Relaxed surfaces of BeIn6As4Se4 (F-43m)

Miller indices refer to the conventional cell with roughly a = 11.7 Å. A slab's termination, or an adsorbate's site, needn't be the most stable one. Unless it was free, the lattice is the bulk crystal's, which may come from another functional.

A (110) slab (12 As, 3 Be, 18 In and 12 Se atoms), relaxed in r2SCAN+rVV10 with the first 15 atoms held:
45
Lattice="8.2874 0 0 0 11.7202 0 0 0 24.9057" pbc="T T F"
In 0 0.033 11.314
Be 4.144 0 11.314
As 2.278 1.319 11.314
As 6.009 1.319 11.314
In 0 5.827 11.314
Se 2.231 7.212 11.314
Se 6.056 7.212 11.314
Se 4.144 4.508 13.226
As 4.144 10.401 13.179
In 2.048 2.93 13.362
In 6.239 2.93 13.362
In 2.095 8.79 13.409
In 6.192 8.79 13.409
Se 0 10.368 13.545
As 0 4.541 13.592
Se 1.968 1.478 7.019
Se 6.319 1.478 7.019
As 1.862 7.269 7.001
As 6.425 7.269 7.001
In 4.144 0.413 7.666
In 4.144 6.235 7.672
Be 0 6.257 7.719
In 2.042 2.884 9.15
In 6.245 2.884 9.15
As 0 4.498 9.086
In 2.049 8.781 9.088
In 6.239 8.781 9.088
Se 0 10.422 9.078
As 4.144 10.321 9.536
Se 4.144 4.406 9.578
In 4.144 5.987 15.395
Se 1.903 1.318 15.535
Se 6.385 1.318 15.535
Be 0 5.812 15.497
As 1.835 7.185 15.487
As 6.453 7.185 15.487
In 4.144 11.575 15.511
In 1.897 3.366 17.03
In 6.39 3.366 17.03
In 2.053 9.043 17.277
In 6.235 9.043 17.277
Se 4.144 4.505 17.704
As 0 4.935 17.661
As 4.144 10.471 17.913
Se 0 9.913 18.491

A (100) slab (16 As, 4 Be, 24 In and 16 Se atoms), relaxed in r2SCAN+rVV10 with the first 22 atoms held:
60
Lattice="11.7202 0 0 0 11.7202 0 0 0 26.1265" pbc="T T F"
As 10.401 1.319 11.744
Se 4.508 1.352 11.711
Se 1.352 4.508 11.711
As 7.179 4.541 11.744
As 4.541 7.179 11.744
Se 10.368 7.212 11.711
As 1.319 10.401 11.744
Se 7.212 10.368 11.711
In 8.79 2.93 13.03
In 2.93 8.79 13.03
Be 0 0 13.063
In 2.93 2.93 13.096
Be 5.86 5.86 13.063
In 8.79 8.79 13.096
As 1.319 1.319 14.382
Se 7.212 1.352 14.416
As 4.541 4.541 14.382
Se 10.368 4.508 14.416
Se 1.352 7.212 14.416
As 7.179 7.179 14.382
Se 4.508 10.368 14.416
As 10.401 10.401 14.382
In 1.765 9.511 7.228
In 3.796 2.075 7.494
Be 5.615 0.216 8.144
As 7.338 1.492 8.367
As 10.867 4.985 8.401
Se 1.356 1.33 8.533
Se 4.477 4.497 8.534
As 0.934 6.796 8.5
As 4.374 10.192 8.463
Se 7.952 7.932 8.61
Se 9.633 9.648 8.623
In 8.681 0.089 10.109
In 5.962 2.923 10.089
In 11.66 3.022 10.068
In 8.952 5.767 10.095
In 2.873 5.889 10.101
In 5.857 8.812 10.139
In 0.018 8.695 10.151
In 2.935 11.664 10.15
In 3.092 0.093 16.032
In 0.102 2.937 16.038
In 2.821 5.772 16.017
In 8.795 5.916 15.976
In 11.717 8.769 15.987
In 5.878 8.886 15.975
In 8.733 11.691 16.025
In 5.8 2.838 16.059
Se 3.773 7.933 17.504
Se 2.092 9.648 17.517
Se 10.337 1.363 17.593
Se 7.216 4.53 17.594
As 6.795 10.785 17.627
As 5.007 0.875 17.726
As 10.234 7.389 17.663
As 1.478 4.368 17.76
Be 11.475 5.644 17.982
In 9.657 3.785 18.633
In 7.625 8.069 18.899

A (331) slab (16 As, 4 Be, 24 In and 16 Se atoms), relaxed in r2SCAN+rVV10 with the first 26 atoms held:
60
Lattice="8.2874 0 0 4.1437 18.062 0 0 0 24.3289" pbc="T T F"
As 2.278 2.234 10.127
As 6.009 2.234 10.127
Se 8.287 11.554 10.222
Be 4.144 0.951 10.429
In 8.287 0.983 10.422
In 6.192 9.987 10.452
In 10.383 9.987 10.452
Se 4.144 5.777 11.257
Se 6.375 14.625 11.463
Se 10.2 14.625 11.463
As 8.287 5.893 11.605
In 2.048 4.272 11.751
In 6.239 4.272 11.751
In 4.144 13.277 11.781
As 4.144 0.095 12.548
As 6.422 8.889 12.816
As 10.153 8.889 12.816
Se 8.287 0.146 12.911
In 4.144 7.637 13.111
Be 8.287 7.605 13.118
In 6.239 16.641 13.141
In 10.336 16.641 13.141
Se 8.287 12.431 13.946
Se 1.913 3.218 14.152
Se 6.375 3.218 14.152
As 4.144 12.548 14.294
Se 4.143 4.228 6.654
As 8.287 5.006 7.101
As 5.97 13.807 7.29
As 10.606 13.808 7.29
In 2.066 3.763 8.003
In 6.221 3.763 8.002
In 8.288 12.956 7.987
Be 4.143 12.957 8.229
Se 4.143 17.25 8.585
Se 2.263 8.022 8.832
Se 6.023 8.02 8.833
As 8.287 17.519 8.785
In 6.352 15.807 8.924
In 10.221 15.807 8.924
In 8.287 6.879 9.03
As 4.144 11.498 9.933
In 4.144 1.792 14.515
In 6.154 10.878 14.529
In 10.421 10.878 14.53
In 2.038 5.471 15.277
In 6.251 5.468 15.284
As 8.287 7.001 15.361
Be 4.143 14.421 15.379
In 8.286 14.447 15.434
As 5.995 15.612 15.651
As 10.578 15.613 15.651
Se 4.144 6.835 15.807
In 8.286 9.228 16.827
In 6.2 17.907 16.845
In 10.374 17.907 16.845
As 4.143 1.353 17.147
Se 6.036 10.222 17.062
Se 10.536 10.223 17.063
Se 8.287 0.984 17.783

A (111) slab (16 As, 4 Be, 24 In and 16 Se atoms), relaxed in r2SCAN+rVV10 with the first 16 atoms held:
60
Lattice="8.2874 0 0 0 14.3542 0 0 0 27.8733" pbc="T T F"
As 0 4.785 12.819
As 4.144 11.962 12.819
Se 1.913 1.104 13.137
Se 6.375 1.104 13.137
Se 4.144 4.969 13.137
Se 2.231 8.281 13.137
Se 6.056 8.281 13.137
Se 0 12.146 13.137
In 2.048 3.602 13.937
In 6.239 3.602 13.937
In 0 7.15 13.937
In 2.095 10.779 13.937
In 6.192 10.779 13.937
In 4.144 14.327 13.937
Se 0 0 16.26
Se 4.144 7.177 16.26
In 2.115 10.822 7.399
In 4.787 12.343 7.553
In 8.282 4.753 8.095
Se 4.151 2.356 9.394
Se 8.267 9.577 9.468
As 4.105 9.899 9.592
As 2.359 12.966 9.586
As 6.46 5.848 9.836
As 1.859 5.867 9.794
As 6.07 13.024 9.831
As 0.033 2.692 9.888
In 2.081 1.082 10.442
In 6.092 8.41 10.441
In 6.237 1.174 10.48
In 4.147 4.737 10.471
In 2.131 8.417 10.477
In 0.093 12.029 10.501
Be 4.157 11.965 10.612
Be 0.041 4.843 10.692
As 6.097 3.364 16.508
As 2.326 3.453 16.502
As 6.495 10.641 16.538
As 4.122 0.25 16.552
As 8.19 7.355 16.631
As 1.92 10.603 16.562
In 2.031 5.938 17.194
In 6.167 13.142 17.239
Be 4.204 2.417 17.288
In 6.09 5.829 17.316
In 0.112 2.392 17.369
Be 0.052 9.545 17.391
In 4.243 9.627 17.355
In 2.108 13.13 17.357
As 3.95 2.704 19.564
As 8.081 9.299 19.689
Se 4.777 5.044 19.813
Se 2.51 5.866 19.849
In 6.21 1.488 19.919
Se 0.102 2.726 19.935
In 2.25 8.639 19.926
Se 4.575 9.466 19.933
Se 6.136 13.194 19.919
Se 2.149 13.364 19.934
In 0.167 11.85 19.969
